Relaxed structures from a DFT study of CH3C adsorbed on Mo(110)

They can include metastable forms and reference structures, such as a clean host or a free molecule. Learned potentials proposed many of the starting structures, and made any amorphous part.

A slab (C2H3Mo64), relaxed in rev-vdW-DF2 with the first 32 atoms held:
69
Lattice="10.9074 0 0 -3.6358 10.2836 0 0 0 22.5" pbc="T T F"
Mo 0 0 6
Mo 2.727 0 6
Mo 5.454 0 6
Mo 8.181 0 6
Mo -0.909 2.571 6
Mo 1.818 2.571 6
Mo 4.545 2.571 6
Mo 7.272 2.571 6
Mo -1.818 5.142 6
Mo 0.909 5.142 6
Mo 3.636 5.142 6
Mo 6.363 5.142 6
Mo -2.727 7.713 6
Mo 0 7.713 6
Mo 2.727 7.713 6
Mo 5.454 7.713 6
Mo 0.909 1.285 8.226
Mo 3.636 1.285 8.226
Mo 6.363 1.285 8.226
Mo 9.089 1.285 8.226
Mo 0 3.856 8.226
Mo 2.727 3.856 8.226
Mo 5.454 3.856 8.226
Mo 8.181 3.856 8.226
Mo -0.909 6.427 8.226
Mo 1.818 6.427 8.226
Mo 4.545 6.427 8.226
Mo 7.272 6.427 8.226
Mo -1.818 8.998 8.226
Mo 0.909 8.998 8.226
Mo 3.636 8.998 8.226
Mo 6.363 8.998 8.226
Mo 8.181 0.001 10.448
Mo -0.888 2.6 10.428
Mo 2.705 7.681 10.423
Mo 2.727 0 10.461
Mo 10.901 0.01 10.476
Mo 1.829 2.57 10.463
Mo 4.56 2.561 10.475
Mo 7.283 2.568 10.477
Mo 0.908 5.141 10.46
Mo 3.641 5.132 10.462
Mo 6.363 5.142 10.461
Mo -1.823 5.152 10.463
Mo -0.011 7.714 10.462
Mo 5.442 7.715 10.476
Mo 8.166 7.724 10.475
Mo 1.824 10.273 10.476
Mo 0.932 1.278 12.602
Mo 3.662 1.279 12.601
Mo 9.133 1.347 12.635
Mo -0.005 3.85 12.588
Mo 5.469 3.838 12.6
Mo 2.727 3.857 12.6
Mo 8.166 3.876 12.602
Mo -0.908 6.428 12.6
Mo 1.824 6.436 12.585
Mo 4.56 6.413 12.603
Mo 7.256 6.45 12.601
Mo 3.595 8.941 12.63
Mo -1.841 9.007 12.6
Mo 0.891 9.008 12.602
Mo 6.424 1.247 12.658
Mo 6.305 9.043 12.659
C 8.172 0.001 13.9
C 8.204 0.06 15.416
H 7.201 0.267 15.825
H 8.882 0.85 15.784
H 4.909 9.386 15.846

A slab (C2H3Mo64), relaxed in rev-vdW-DF2 with the first 32 atoms held:
69
Lattice="10.9074 0 0 -3.6358 10.2836 0 0 0 22.5" pbc="T T F"
Mo 0 0 6
Mo 2.727 0 6
Mo 5.454 0 6
Mo 8.181 0 6
Mo -0.909 2.571 6
Mo 1.818 2.571 6
Mo 4.545 2.571 6
Mo 7.272 2.571 6
Mo -1.818 5.142 6
Mo 0.909 5.142 6
Mo 3.636 5.142 6
Mo 6.363 5.142 6
Mo -2.727 7.713 6
Mo 0 7.713 6
Mo 2.727 7.713 6
Mo 5.454 7.713 6
Mo 0.909 1.285 8.226
Mo 3.636 1.285 8.226
Mo 6.363 1.285 8.226
Mo 9.089 1.285 8.226
Mo 0 3.856 8.226
Mo 2.727 3.856 8.226
Mo 5.454 3.856 8.226
Mo 8.181 3.856 8.226
Mo -0.909 6.427 8.226
Mo 1.818 6.427 8.226
Mo 4.545 6.427 8.226
Mo 7.272 6.427 8.226
Mo -1.818 8.998 8.226
Mo 0.909 8.998 8.226
Mo 3.636 8.998 8.226
Mo 6.363 8.998 8.226
Mo -0.909 2.572 10.448
Mo 0.929 5.171 10.428
Mo 4.522 10.252 10.423
Mo 2.712 0.011 10.475
Mo 5.442 0.002 10.462
Mo 10.896 0.002 10.475
Mo 1.811 2.581 10.477
Mo 4.545 2.571 10.462
Mo 7.278 2.561 10.476
Mo -1.807 5.139 10.477
Mo 3.647 5.141 10.463
Mo 6.378 5.132 10.475
Mo -2.727 7.713 10.462
Mo -0.004 7.723 10.463
Mo 2.726 7.712 10.46
Mo 5.459 7.703 10.462
Mo 9.049 1.228 12.629
Mo 3.613 1.294 12.6
Mo 6.345 1.295 12.603
Mo 2.75 3.849 12.602
Mo 5.48 3.85 12.6
Mo 0.044 3.919 12.635
Mo -0.924 6.447 12.602
Mo 1.814 6.421 12.588
Mo 4.545 6.428 12.6
Mo 7.287 6.408 12.6
Mo -1.833 9.02 12.6
Mo 0.909 8.998 12.6
Mo 3.642 9.008 12.585
Mo 6.378 8.985 12.602
Mo 0.852 1.331 12.658
Mo 8.242 3.818 12.658
C 9.997 2.567 13.899
C -0.869 2.622 15.416
H -0.429 1.701 15.834
H 9.024 2.725 15.838
H -0.269 3.473 15.783
